Relaxed point defects in Ba4Li3CuAs4 (P63/mmc)

Each is one defect in a periodic cell, named by the atoms that it adds and removes. Nearby atoms may have rearranged, and its site needn't be the most stable one. Unless it was free, the lattice is the bulk crystal's, which may come from another functional.

As in place of one Cu atom (As25Ba24Cu5Li18, charge +2), loosely relaxed in r2SCAN:
72
Lattice="9.0874 0 -8.9637 -4.5437 7.87 -8.9637 4.5437 7.87 8.9637" pbc="T T T"
Ba 4.534 7.827 -13.492
Ba 0.01 7.863 -13.44
Li 4.543 5.204 -11.22
As 2.247 6.552 -11.2
As 6.838 6.551 -11.204
Li 2.216 9.229 -11.201
Li 6.877 9.222 -11.209
As 4.55 10.576 -11.101
Ba 2.264 3.938 -8.959
Ba 6.811 3.929 -8.99
Ba 0.004 7.858 -8.963
Ba 4.532 7.816 -8.917
Ba -4.496 7.886 -8.909
Ba 2.255 11.795 -8.884
Ba 6.845 11.783 -8.874
Li 9.086 2.665 -6.764
As 9.086 5.248 -6.802
Li 6.848 6.542 -6.76
As 6.777 1.343 -6.717
Cu 4.525 2.627 -6.72
As 4.541 5.201 -6.723
As -0.001 5.251 -6.728
Li -2.226 6.528 -6.716
Li 2.224 6.532 -6.721
As -2.232 9.205 -6.716
As 2.223 9.203 -6.715
As 6.855 9.202 -6.704
Cu -0.001 10.484 -6.72
Li 4.539 10.527 -6.725
Cu 9.094 10.498 -6.712
As 4.542 13.118 -6.728
As 9.092 13.071 -6.704
Li 6.783 14.414 -6.734
Ba 6.795 3.923 -4.6
Ba 9.098 7.902 -4.595
Ba -2.254 3.937 -4.482
Ba 2.266 3.949 -4.485
Ba 0.004 7.858 -4.488
Ba 4.502 7.888 -4.526
Ba 2.278 11.814 -4.472
Ba 6.804 11.809 -4.476
As 9.11 5.255 -2.566
Li 2.307 1.325 -2.254
As 4.564 2.631 -2.252
As -0.016 10.501 -2.255
As 9.087 10.474 -2.256
As -0.015 2.64 -2.241
Li 4.562 5.175 -2.239
Cu 0.021 5.257 -2.242
As 2.258 6.542 -2.238
Li 2.239 9.208 -2.247
Li 6.883 9.218 -2.248
Li 11.293 9.215 -2.233
As 4.548 10.52 -2.236
Li 0.001 13.038 -2.233
Cu 4.56 13.127 -2.236
As 2.285 14.401 -2.24
As 6.893 6.52 -2.134
As 11.274 6.504 -2.115
Ba 2.278 3.937 -0.029
Ba -0.002 7.879 -0.021
Ba 4.503 7.907 0.045
Ba 2.28 11.812 0.004
Ba 9.082 7.906 0.087
As 4.54 5.199 2.244
Li 2.236 6.538 2.19
Li 6.845 6.54 2.242
As 2.233 9.21 2.242
Li 4.542 10.555 2.243
As 6.846 9.21 2.258
Ba 2.302 3.929 4.369
Ba 4.577 7.891 4.434

As in place of one Cu atom (As25Ba24Cu5Li18, charge +1, atomic moments summing to 0.5 μB), relaxed in r2SCAN:
72
Lattice="9.0874 0 -8.9637 -4.5437 7.87 -8.9637 4.5437 7.87 8.9637" pbc="T T T"
Ba 4.542 7.81 -13.487
Ba 0.007 7.877 -13.434
Li 4.545 5.195 -11.216
As 2.241 6.534 -11.199
As 6.849 6.528 -11.21
Li 2.221 9.198 -11.205
Li 6.87 9.196 -11.213
As 4.542 10.43 -11.184
Ba 2.275 3.932 -8.963
Ba 6.807 3.925 -8.989
Ba 0.004 7.875 -8.966
Ba 4.535 7.804 -8.93
Ba -4.481 7.898 -8.923
Ba 2.284 11.816 -8.913
Ba 6.806 11.808 -8.912
Li 9.088 2.66 -6.758
As 9.086 5.249 -6.795
Li 6.841 6.543 -6.757
As 6.776 1.342 -6.724
Cu 4.542 2.62 -6.722
As -0.001 5.248 -6.728
As 4.545 5.194 -6.719
Li -2.229 6.535 -6.721
Li 2.229 6.535 -6.725
As -2.228 9.215 -6.714
As 2.223 9.211 -6.729
As 6.857 9.203 -6.72
Cu -0.004 10.498 -6.722
Li 4.541 10.523 -6.711
Cu 9.08 10.49 -6.719
As 4.542 13.119 -6.686
As 9.087 13.065 -6.726
Li 6.79 14.416 -6.714
Ba 2.277 3.939 -4.484
Ba 6.843 3.948 -4.545
Ba 9.09 7.845 -4.543
Ba -0.001 7.874 -4.488
Ba 4.488 7.9 -4.522
Ba 2.263 11.806 -4.471
Ba 6.818 11.802 -4.473
Li 2.317 1.333 -2.252
As 9.112 5.256 -2.319
As 4.572 2.637 -2.248
As 0.004 2.662 -2.248
Li 4.535 5.195 -2.245
Cu 0.011 5.25 -2.247
As 2.237 6.542 -2.246
As 6.761 6.587 -2.221
As 11.417 6.589 -2.213
Li 2.231 9.21 -2.247
Li 6.855 9.223 -2.246
Li 11.322 9.226 -2.242
As -0.025 10.505 -2.246
As 4.534 10.538 -2.233
As 9.086 10.463 -2.248
Li 0.023 13.058 -2.239
Cu 4.552 13.123 -2.239
As 2.312 14.406 -2.237
Ba 2.287 3.932 -0.027
Ba -0.005 7.885 -0.025
Ba 4.489 7.907 0.035
Ba 2.266 11.809 0
Ba 9.087 7.859 0.052
As 4.539 5.2 2.239
Li 2.242 6.543 2.199
As 2.223 9.208 2.245
As 6.859 9.21 2.237
Li 4.541 10.545 2.241
Li 6.84 6.545 2.257
Ba 2.255 3.952 4.42
Ba 4.595 7.898 4.438
Ba 2.274 11.803 4.48

Li in place of one As atom (As23Ba24Cu6Li19, charge +2), loosely relaxed in r2SCAN:
72
Lattice="9.0874 0 -8.9637 -4.5437 7.87 -8.9637 4.5437 7.87 8.9637" pbc="T T T"
Ba 6.798 3.964 -13.46
Ba 4.527 7.852 -13.449
Ba 6.682 11.779 -13.32
Li 4.547 5.216 -11.205
As 2.247 6.535 -11.23
As 6.846 6.535 -11.184
Li 2.25 9.183 -11.233
Li 6.84 9.184 -11.18
As 4.543 10.541 -11.199
Ba -0.003 7.781 -9.085
Ba 2.392 11.776 -9.078
Ba 6.805 3.942 -8.952
Ba 2.287 3.959 -8.952
Ba 4.564 7.85 -8.96
Ba 9.087 7.891 -8.96
Ba 6.83 11.833 -8.955
Ba 9.062 15.715 -8.974
As 6.776 1.351 -6.718
Cu 4.551 2.645 -6.715
Li 9.081 2.675 -6.718
As 4.557 5.213 -6.723
As 9.147 5.245 -6.721
As 0 5.28 -6.723
Li -2.213 6.589 -6.727
Li 2.224 6.57 -6.721
Li 6.89 6.557 -6.729
As 2.255 9.232 -6.719
As 6.858 9.221 -6.728
As -2.25 9.269 -6.726
Cu 0.009 9.903 -6.722
Li 4.557 10.54 -6.73
Cu 9.078 10.519 -6.732
As 4.488 13.114 -6.726
As 9.075 13.101 -6.725
Li 6.756 14.423 -6.717
Ba 4.539 0.016 -4.493
Ba 2.291 3.966 -4.493
Ba 6.8 3.963 -4.49
Ba 4.578 7.844 -4.479
Ba 9.088 7.889 -4.474
Ba 6.831 11.816 -4.495
Ba 0.003 7.785 -4.367
Ba 2.4 11.772 -4.371
Li 2.31 1.317 -2.265
As -0.019 2.681 -2.266
As 11.321 6.546 -2.259
As -0.001 10.506 -2.283
Li 0.002 13.096 -2.302
Cu 4.583 13.119 -2.26
As 2.309 14.401 -2.285
As 4.548 2.635 -2.199
Cu -0.03 5.249 -2.228
Li 4.546 5.228 -2.181
Cu 9.089 5.312 -2.237
As 2.242 6.536 -2.2
As 6.86 6.544 -2.219
Li 2.24 9.192 -2.226
Li 6.867 9.214 -2.244
Li 11.311 9.218 -2.23
As 9.089 10.509 -2.24
As 4.563 10.553 -2.226
Ba 2.139 3.901 -0.125
Ba 9.087 7.888 -0.001
Ba 4.557 7.985 -0.043
Ba 2.256 11.85 0.01
Li 4.522 4.619 2.242
Li 2.153 6.672 2.227
Li 6.93 6.661 2.247
As 2.236 9.249 2.23
As 6.848 9.236 2.248
Li 4.543 10.575 2.242
Ba 4.534 7.984 4.526

Li in place of one As atom (As23Ba24Cu6Li19, charge -2, atomic moments summing to 0.6 μB), relaxed in r2SCAN:
72
Lattice="9.0874 0 -8.9637 -4.5437 7.87 -8.9637 4.5437 7.87 8.9637" pbc="T T T"
Ba 4.543 7.874 -13.453
Li 4.548 5.223 -11.214
As 2.229 6.532 -11.222
As 6.864 6.53 -11.215
Li 2.26 9.191 -11.215
Li 6.833 9.192 -11.22
As 4.547 10.538 -11.219
Ba 6.828 3.933 -8.971
Ba 4.545 7.878 -8.967
Ba 6.824 11.805 -8.988
Ba 0.003 7.906 -8.94
Ba 2.273 11.754 -8.914
As 6.739 1.337 -6.729
Cu 4.544 2.645 -6.732
Li 9.042 2.61 -6.733
As 4.558 5.192 -6.75
As 9.045 5.234 -6.738
As 0.001 5.254 -6.731
Li -2.288 6.504 -6.736
Li 2.289 6.516 -6.72
Li 6.83 6.555 -6.721
As -2.356 9.076 -6.727
As 2.351 9.088 -6.729
As 6.877 9.201 -6.728
Cu -0.003 10.421 -6.727
Li 4.58 10.473 -6.727
Cu 9.068 10.509 -6.728
As 4.572 13.107 -6.735
As 9.079 13.06 -6.712
Li 6.799 14.425 -6.744
Ba -2.257 3.934 -4.486
Ba 2.284 3.944 -4.47
Ba 6.808 3.94 -4.47
Ba 4.548 7.85 -4.472
Ba -0.006 7.905 -4.523
Ba 9.107 7.867 -4.472
Ba -2.279 11.756 -4.534
Ba 2.28 11.756 -4.546
Ba 6.805 11.805 -4.497
Ba 4.536 15.733 -4.475
Li 0.004 13.097 -2.402
As 4.549 2.61 -2.27
Cu 0.019 5.259 -2.253
As 2.22 6.542 -2.279
As 6.876 6.535 -2.287
Li 2.255 9.201 -2.274
Li 6.843 9.199 -2.272
As 4.546 10.555 -2.257
Cu 4.541 13.13 -2.251
Li 2.297 1.327 -2.239
As 0.004 2.691 -2.234
Cu 9.092 5.243 -2.238
As 11.303 6.533 -2.199
Li 11.348 9.201 -2.224
As 0 10.482 -2.232
As 9.093 10.497 -2.247
As 2.329 14.411 -2.202
Li 4.552 5.228 -2.09
Ba 2.276 3.884 0.043
Ba -0.003 7.872 -0.035
Ba 4.541 7.946 -0.025
Ba 9.076 7.87 -0.018
Ba 2.259 11.817 -0.034
Ba 6.806 11.811 -0.01
Ba 0.011 15.72 -0.024
Li 2.088 6.695 2.224
Li 6.964 6.684 2.24
As 2.195 9.266 2.221
As 6.89 9.271 2.233
Li 4.535 10.55 2.23
Li 4.503 5.15 2.251
Ba 4.547 7.924 4.476

Li in place of one As atom (As23Ba24Cu6Li19, charge +3, atomic moments summing to 0.3 μB), relaxed in r2SCAN:
72
Lattice="9.0874 0 -8.9637 -4.5437 7.87 -8.9637 4.5437 7.87 8.9637" pbc="T T T"
Ba 6.79 3.965 -13.462
Ba 4.519 7.846 -13.446
Ba 6.653 11.763 -13.281
Li 4.547 5.214 -11.206
As 2.25 6.535 -11.233
As 6.842 6.535 -11.18
Li 2.253 9.182 -11.228
Li 6.839 9.182 -11.181
As 4.542 10.539 -11.197
Ba -0.002 7.772 -9.11
Ba 2.416 11.761 -9.113
Ba 6.786 3.935 -8.96
Ba 2.296 3.965 -8.952
Ba 4.57 7.844 -8.964
Ba 9.069 7.914 -8.98
Ba 6.845 11.826 -8.952
As 6.775 1.354 -6.718
Cu 4.552 2.639 -6.714
Li 9.08 2.674 -6.716
As 4.559 5.218 -6.714
As 9.165 5.239 -6.723
As 0 5.29 -6.723
Li -2.208 6.597 -6.719
Li 2.214 6.584 -6.728
Li 6.896 6.56 -6.735
As 6.862 9.223 -6.73
As -2.245 9.289 -6.727
As 2.262 9.254 -6.72
Cu 0.014 9.804 -6.722
Li 4.56 10.541 -6.735
Cu 9.073 10.512 -6.734
As 4.47 13.107 -6.726
As 9.075 13.099 -6.734
Li 6.744 14.429 -6.709
Ba 4.567 0.039 -4.473
Ba 2.285 3.974 -4.503
Ba 6.791 3.951 -4.492
Ba 4.586 7.854 -4.486
Ba 9.077 7.925 -4.46
Ba 6.851 11.808 -4.489
Ba 0.004 7.775 -4.34
Ba 2.435 11.748 -4.33
Li 2.315 1.32 -2.267
As -0.019 2.685 -2.272
As 11.325 6.551 -2.274
As -0.002 10.519 -2.309
Li 0.004 13.099 -2.292
Cu 4.597 13.124 -2.256
As 2.305 14.403 -2.307
As 4.55 2.648 -2.179
Li 4.545 5.231 -2.195
Cu -0.044 5.256 -2.234
Cu 9.089 5.337 -2.237
As 2.246 6.537 -2.18
As 6.856 6.55 -2.207
Li 2.236 9.195 -2.219
Li 6.87 9.225 -2.246
Li 11.31 9.228 -2.231
As 9.09 10.512 -2.238
As 4.567 10.556 -2.216
Ba 2.101 3.878 -0.169
Ba 4.556 8.017 -0.065
Ba 9.106 7.921 -0.016
Ba 13.594 7.851 0
Ba 2.26 11.85 0.02
Li 4.5 4.355 2.249
Li 2.068 6.727 2.223
As 2.249 9.248 2.225
Li 4.541 10.581 2.241
Li 7.014 6.715 2.256
As 6.834 9.237 2.252
Ba 4.526 8.012 4.544

Li in place of one As atom (As23Ba24Cu6Li19, charge +1, atomic moments summing to 0.4 μB), relaxed in r2SCAN:
72
Lattice="9.0874 0 -8.9637 -4.5437 7.87 -8.9637 4.5437 7.87 8.9637" pbc="T T T"
Ba 4.538 7.853 -13.45
Ba 6.805 3.957 -13.445
Ba 6.742 11.741 -13.374
Li 4.549 5.218 -11.203
As 2.236 6.53 -11.222
As 6.858 6.531 -11.191
Li 2.253 9.178 -11.232
Li 6.839 9.179 -11.185
As 4.547 10.539 -11.207
Ba 6.812 3.939 -8.961
Ba 2.281 3.955 -8.967
Ba 0.002 7.822 -9.009
Ba 4.552 7.853 -8.961
Ba 2.345 11.732 -9.035
Ba 6.823 11.814 -8.966
Ba 9.076 15.722 -8.959
As 6.765 1.342 -6.724
Cu 4.549 2.635 -6.721
Li 9.083 2.645 -6.721
As 4.566 5.19 -6.724
As 9.147 5.239 -6.719
As 0 5.259 -6.723
Li -2.247 6.54 -6.72
Li 2.251 6.533 -6.725
Li 6.882 6.552 -6.73
As -2.261 9.166 -6.726
As 2.265 9.154 -6.718
As 6.861 9.211 -6.724
Cu 0.003 10.166 -6.73
Li 4.55 10.51 -6.723
Cu 9.069 10.509 -6.728
As 4.485 13.111 -6.727
As 9.067 13.078 -6.726
Li 6.762 14.417 -6.717
Ba 4.552 0.018 -4.474
Ba 6.809 3.943 -4.483
Ba 2.285 3.961 -4.48
Ba 4.559 7.851 -4.487
Ba 9.083 7.893 -4.462
Ba 6.826 11.808 -4.484
Ba 0.003 7.824 -4.442
Ba 2.344 11.741 -4.418
Li 2.316 1.317 -2.251
As 11.319 6.534 -2.263
Li 6.858 9.21 -2.256
As -0.002 10.501 -2.258
Li 0.001 13.096 -2.289
Cu 4.565 13.127 -2.257
As 2.309 14.4 -2.283
As 4.552 2.63 -2.23
As 0 2.687 -2.238
Li 4.551 5.227 -2.193
Cu -0.005 5.257 -2.229
Cu 9.092 5.284 -2.24
As 2.241 6.532 -2.201
As 6.86 6.535 -2.215
Li 2.234 9.19 -2.236
Li 11.323 9.213 -2.218
As 9.09 10.502 -2.241
As 4.548 10.556 -2.248
Ba 2.2 3.872 -0.069
Ba 4.549 8.007 -0.054
Ba -0.007 7.891 -0.016
Ba 9.094 7.889 -0.014
Ba 2.26 11.834 -0.001
Li 4.523 4.862 2.238
Li 2.143 6.713 2.233
Li 6.938 6.697 2.246
As 2.221 9.262 2.234
As 6.857 9.251 2.244
Li 4.54 10.565 2.243
Ba 4.532 8.003 4.539

Li in place of one As atom (As23Ba24Cu6Li19, charge -1, atomic moments summing to 0.3 μB), relaxed in r2SCAN:
72
Lattice="9.0874 0 -8.9637 -4.5437 7.87 -8.9637 4.5437 7.87 8.9637" pbc="T T T"
Ba 4.541 7.867 -13.458
Li 4.547 5.225 -11.209
As 2.225 6.528 -11.223
As 6.864 6.527 -11.207
Li 2.258 9.18 -11.224
Li 6.832 9.177 -11.21
As 4.545 10.533 -11.215
Ba 6.831 3.937 -8.966
Ba 2.262 3.954 -8.98
Ba 4.545 7.874 -8.964
Ba 2.273 11.737 -8.959
Ba 6.821 11.806 -8.995
Ba 0.005 7.894 -8.944
As 4.57 5.168 -6.75
As 6.745 1.338 -6.735
Cu 4.544 2.629 -6.734
Li 9.061 2.611 -6.733
As 9.138 5.237 -6.728
As -0.001 5.252 -6.733
Li -2.288 6.504 -6.732
Li 2.288 6.51 -6.728
Li 6.872 6.55 -6.72
As -2.341 9.073 -6.731
As 2.34 9.083 -6.726
As 6.871 9.203 -6.723
Cu -0.009 10.394 -6.732
Li 4.564 10.479 -6.722
Cu 9.065 10.499 -6.725
As 4.496 13.115 -6.735
As 9.066 13.054 -6.718
Li 6.775 14.415 -6.747
Ba 4.549 0.006 -4.475
Ba 6.809 3.938 -4.467
Ba -2.267 3.951 -4.484
Ba 2.292 3.962 -4.463
Ba 4.544 7.844 -4.48
Ba -0.007 7.893 -4.518
Ba 9.098 7.882 -4.465
Ba -2.278 11.733 -4.498
Ba 2.261 11.749 -4.513
Ba 6.805 11.812 -4.495
Li -0.009 13.102 -2.419
As 4.555 2.611 -2.278
As 2.219 6.544 -2.261
As 6.875 6.539 -2.271
Li 2.235 9.199 -2.273
Li 6.847 9.207 -2.282
As 4.537 10.561 -2.27
Cu 4.539 13.138 -2.262
Li 2.316 1.325 -2.234
As 0.009 2.694 -2.231
Cu 9.092 5.249 -2.244
Cu 0.016 5.263 -2.241
As 11.299 6.539 -2.217
Li 11.332 9.209 -2.206
As -0.007 10.482 -2.221
As 9.089 10.504 -2.248
As 2.322 14.412 -2.246
Li 4.553 5.234 -2.076
Ba 4.542 7.995 -0.07
Ba 2.284 3.867 0.01
Ba -0.001 7.88 -0.03
Ba 9.081 7.879 -0.026
Ba 2.249 11.832 -0.033
Ba 0.006 15.714 -0.016
Li 4.528 5.04 2.231
Li 2.155 6.719 2.236
Li 6.928 6.716 2.224
As 2.218 9.259 2.233
As 6.864 9.263 2.237
Li 4.539 10.558 2.234
Ba 4.543 7.991 4.539

Li in place of one As atom (As23Ba24Cu6Li19, charge -3, atomic moments summing to 0.3 μB), relaxed in r2SCAN:
72
Lattice="9.0874 0 -8.9637 -4.5437 7.87 -8.9637 4.5437 7.87 8.9637" pbc="T T T"
Ba 6.79 11.76 -13.485
Ba 4.535 7.862 -13.45
Li 4.545 5.222 -11.215
As 2.226 6.53 -11.219
As 6.86 6.526 -11.22
Li 2.255 9.193 -11.218
Li 6.831 9.186 -11.222
As 4.546 10.538 -11.218
Ba 2.262 3.945 -8.973
Ba 6.818 3.935 -8.968
Ba 4.544 7.87 -8.963
Ba 6.837 11.806 -8.99
Ba 0.015 7.902 -8.933
Ba 2.276 11.778 -8.922
As 4.562 5.198 -6.756
Li 6.808 14.419 -6.752
As 6.736 1.331 -6.731
Cu 4.543 2.647 -6.745
Li 9.032 2.605 -6.742
As 9.058 5.234 -6.731
As 0.001 5.254 -6.731
Li -2.291 6.504 -6.737
Li 2.292 6.515 -6.721
Li 6.838 6.55 -6.712
As -2.37 9.071 -6.723
As 2.359 9.089 -6.728
As 6.878 9.198 -6.727
Cu 0.003 10.451 -6.74
Li 4.584 10.477 -6.724
Cu 9.07 10.507 -6.734
As 4.605 13.103 -6.739
As 9.089 13.055 -6.702
Ba -2.256 3.935 -4.488
Ba 6.787 3.936 -4.466
Ba 2.292 3.952 -4.467
Ba 4.546 7.841 -4.468
Ba -0.004 7.9 -4.533
Ba 9.108 7.873 -4.465
Ba 2.266 11.787 -4.536
Ba 6.81 11.812 -4.504
Ba 4.521 15.712 -4.48
Li -0.018 13.102 -2.466
As 4.547 2.599 -2.276
As 2.208 6.542 -2.28
As 6.871 6.539 -2.317
Li 2.256 9.203 -2.284
Li 6.838 9.198 -2.279
As 4.539 10.551 -2.262
Li 2.297 1.33 -2.234
As 0.01 2.688 -2.218
Cu 9.088 5.247 -2.235
Cu 0.024 5.255 -2.25
As 11.292 6.538 -2.179
Li 11.353 9.195 -2.227
As -0.008 10.47 -2.235
As 9.094 10.498 -2.25
Cu 4.539 13.131 -2.228
As 2.326 14.413 -2.168
Li 4.547 5.222 -2.04
Ba 2.269 3.895 0.043
Ba -0.012 7.871 -0.033
Ba 4.54 7.925 -0.029
Ba 9.065 7.866 -0.018
Ba 2.242 11.822 -0.043
Ba 0.008 15.703 -0.026
Li 2.086 6.695 2.242
Li 6.992 6.681 2.242
As 2.196 9.266 2.217
As 6.902 9.285 2.224
Li 4.538 10.549 2.217
Li 4.544 5.172 2.251
Ba 4.572 7.921 4.478

Li in place of one Ba atom (As24Ba23Cu6Li19, charge -1), relaxed in r2SCAN:
72
Lattice="9.0874 0 -8.9637 -4.5437 7.87 -8.9637 4.5437 7.87 8.9637" pbc="T T T"
Ba 4.543 7.868 -13.519
Li 4.55 5.218 -11.219
As 2.224 6.535 -11.169
As 6.86 6.523 -11.17
Li 2.247 9.194 -11.218
Li 6.84 9.199 -11.218
As 4.553 10.549 -11.17
Ba 2.272 3.938 -8.961
Ba 6.825 3.881 -8.955
Ba -0.052 7.885 -8.956
Ba 4.542 7.872 -8.974
Ba 9.085 7.871 -8.962
Ba 2.274 11.805 -8.962
Ba 6.857 11.842 -8.953
Li 9.089 2.51 -6.88
Li -2.374 6.615 -6.879
Li 6.913 14.488 -6.88
Cu 4.532 2.625 -6.698
As 4.536 5.198 -6.709
As 9.087 5.227 -6.745
As -0.021 5.258 -6.743
Li 2.236 6.549 -6.736
Li 6.838 6.533 -6.738
As -2.193 9.228 -6.65
As 2.232 9.216 -6.713
As 6.859 9.199 -6.71
Cu 0.002 10.498 -6.702
Li 4.55 10.53 -6.735
Cu 9.084 10.485 -6.7
As 9.087 13.026 -6.651
As 4.563 13.131 -6.743
As 6.736 1.362 -6.649
Ba -2.264 3.946 -4.484
Ba 2.267 3.919 -4.468
Ba 6.849 3.929 -4.491
Ba 11.349 3.937 -4.484
Ba -0.02 7.847 -4.494
Ba 4.543 7.87 -4.481
Ba 9.103 7.873 -4.468
Ba 2.259 11.818 -4.468
Ba 6.805 11.837 -4.493
Ba 4.55 15.726 -4.485
Li 2.256 1.294 -2.18
As 0.001 2.636 -2.237
As 4.538 2.618 -2.235
Cu 0.006 5.238 -2.217
Li 4.548 5.208 -2.233
Cu 9.106 5.255 -2.215
As 2.227 6.521 -2.229
As 6.873 6.535 -2.225
As 11.344 6.551 -2.24
Li 2.241 9.199 -2.233
Li 6.849 9.2 -2.233
Li 11.38 9.174 -2.183
As 0.002 10.5 -2.233
As 4.536 10.55 -2.229
As 9.095 10.489 -2.234
Li -0.003 13.141 -2.177
Cu 4.541 13.125 -2.219
As 2.288 14.415 -2.241
Ba 2.262 3.878 0.009
Ba 4.544 7.868 -0.001
Ba 9.142 7.889 0.013
Ba 2.23 11.845 0.01
As 4.551 5.201 2.227
Li 2.246 6.532 2.224
Li 6.849 6.55 2.224
As 2.226 9.2 2.23
As 6.847 9.214 2.229
Li 4.529 10.527 2.224
Ba 4.545 7.867 4.492
Li 4.537 7.881 8.309

Ba in place of one As atom (As23Ba25Cu6Li18, charge +1, atomic moments summing to 0.7 μB), relaxed in r2SCAN:
72
Lattice="9.0874 0 -8.9637 -4.5437 7.87 -8.9637 4.5437 7.87 8.9637" pbc="T T T"
Ba 6.803 3.959 -13.465
Ba 4.521 7.854 -13.469
Ba 6.683 11.8 -13.319
As 2.264 6.532 -11.258
Li 2.27 9.183 -11.27
As 4.561 10.532 -11.256
Li 4.546 5.215 -11.213
As 6.827 6.53 -11.167
Li 6.833 9.189 -11.192
Ba 0.026 7.762 -9.153
Ba 6.796 3.941 -8.95
Ba 4.561 7.857 -8.959
Ba 6.841 11.828 -8.984
Ba 2.295 3.959 -8.937
Ba 9.061 7.889 -8.949
As 6.756 1.351 -6.72
Cu 4.562 2.679 -6.714
Li 9.05 2.679 -6.717
As 4.542 5.25 -6.729
As -0.009 5.298 -6.714
As 9.06 5.253 -6.727
Li -2.22 6.606 -6.739
Li 2.209 6.589 -6.705
Li 6.835 6.577 -6.71
As -2.342 9.223 -6.732
As 2.268 9.213 -6.728
As 6.829 9.237 -6.736
Cu -0.052 9.49 -6.704
Li 4.511 10.545 -6.727
Cu 9.054 10.533 -6.734
As 4.45 13.109 -6.714
As 9.048 13.1 -6.718
Li 6.728 14.43 -6.729
Ba 4.544 0.043 -4.475
Ba 2.3 3.973 -4.469
Ba 6.785 3.967 -4.498
Ba 9.089 7.921 -4.49
Ba 6.83 11.798 -4.495
Ba 4.559 7.836 -4.444
Ba -0.001 7.745 -4.274
Ba 2.491 11.748 -4.231
Li 0.011 13.106 -2.456
Li 2.294 1.327 -2.258
As -0.024 2.688 -2.262
Cu 9.112 5.351 -2.287
As 6.881 6.568 -2.3
As 0.004 10.496 -2.26
As 9.084 10.515 -2.251
As 4.559 2.629 -2.203
Cu -0.042 5.231 -2.212
As 2.233 6.542 -2.222
As 11.308 6.567 -2.209
Li 6.859 9.22 -2.25
Li 11.319 9.233 -2.24
As 4.581 10.549 -2.168
Cu 4.617 13.113 -2.229
As 2.324 14.412 -2.239
Li 2.251 9.178 -2.146
Li 4.561 5.236 -2.02
Ba 7.044 3.922 -0.247
Ba 2.122 3.906 -0.145
Ba 13.593 7.844 -0.035
Ba 4.562 7.95 0.014
Ba 9.084 7.932 -0.032
Ba 2.239 11.851 0.021
Ba 4.781 4.423 2.241
Li 2.061 6.683 2.217
Li 7.061 6.831 2.229
As 2.201 9.272 2.223
Li 4.541 10.595 2.236
As 6.89 9.323 2.266
Ba 4.531 7.965 4.482

Ba in place of one As atom (As23Ba25Cu6Li18, charge +3), relaxed in r2SCAN:
72
Lattice="9.0874 0 -8.9637 -4.5437 7.87 -8.9637 4.5437 7.87 8.9637" pbc="T T T"
Ba 4.528 7.876 -13.46
As 2.262 6.557 -11.344
As 4.576 10.544 -11.277
Li 4.526 5.246 -11.211
Li 2.283 9.263 -11.218
As 6.772 6.573 -11.08
Li 6.797 9.252 -11.102
Ba -0.003 7.731 -9.446
Ba 9.062 0.018 -8.97
Ba 2.296 4.009 -8.973
Ba 6.844 11.881 -8.968
Ba 6.722 3.934 -8.898
Ba 4.522 7.871 -8.937
Ba 9.099 7.945 -8.906
Ba 0.003 11.094 -7.302
As 6.846 9.254 -6.775
Cu 9.073 10.563 -6.785
As 9.064 13.114 -6.776
As 6.778 1.385 -6.706
Cu 4.53 2.69 -6.687
Li 9.127 2.665 -6.682
As 4.559 5.227 -6.697
As 9.159 5.27 -6.687
As 0.005 5.428 -6.687
Li -2.271 6.57 -6.708
Li 2.271 6.564 -6.685
Li 6.875 6.586 -6.736
Cu 0.002 7.911 -6.687
As -2.243 9.103 -6.711
As 2.24 9.092 -6.685
Li 4.505 10.538 -6.734
As 4.471 13.153 -6.714
Li 6.764 14.452 -6.723
Ba 4.549 0.063 -4.553
Ba 6.809 4.001 -4.491
Ba 4.589 7.889 -4.474
Ba 9.113 7.996 -4.536
Ba 6.848 11.824 -4.541
Ba 11.254 11.85 -4.535
Ba 2.305 4.06 -4.449
Ba 2.407 11.825 -4.36
Ba 11.241 3.993 -4.33
Ba 0.015 7.844 -3.946
As -0.068 2.7 -2.355
Cu 4.642 13.092 -2.362
As 2.276 14.457 -2.394
Li 2.275 1.416 -2.261
Cu -0.383 5.125 -2.255
Cu 9.155 5.56 -2.326
As 6.906 6.647 -2.301
Li 6.88 9.28 -2.282
Li 11.3 9.263 -2.251
Li 0 13.173 -2.33
As 11.343 6.624 -2.248
As 2.363 6.667 -2.155
Li 2.317 9.299 -2.156
As 0.007 10.593 -2.249
As 4.583 10.612 -2.239
As 9.086 10.559 -2.241
Li 4.593 5.343 -2.08
As 4.551 2.775 -1.947
Ba 1.85 4.127 -0.287
Ba 7.225 4.133 -0.304
Ba 9.096 7.996 0.016
Ba 4.594 8.084 -0.009
Ba 2.265 11.912 -0.023
Li 2.281 6.652 2.206
As 2.251 9.324 2.191
Li 6.822 6.651 2.275
As 6.85 9.329 2.276
Li 4.543 10.684 2.284
Ba 4.519 8.016 4.471
